Relaxed surfaces of KOsSi (P4/nmm)

Miller indices refer to the conventional cell with roughly a = 4.1 Å, c = 8.1 Å. A slab's termination, or an adsorbate's site, needn't be the most stable one. Unless it was free, the lattice is the bulk crystal's, which may come from another functional.

A (001) slab (4 K, 4 Os and 4 Si atoms), relaxed in r2SCAN+rVV10:
12
Lattice="4.2917 0 0 0 4.2917 0 0 0 28.2112" pbc="T T F"
K 1.073 1.073 7.684
Si 3.219 3.219 9.408
Os 3.219 1.073 10.372
Os 1.073 3.219 10.372
Si 1.073 1.073 11.358
K 3.219 3.219 12.991
K 1.073 1.073 15.221
Si 3.219 3.219 16.853
Os 3.219 1.073 17.839
Os 1.073 3.219 17.839
Si 1.073 1.073 18.803
K 3.219 3.219 20.527
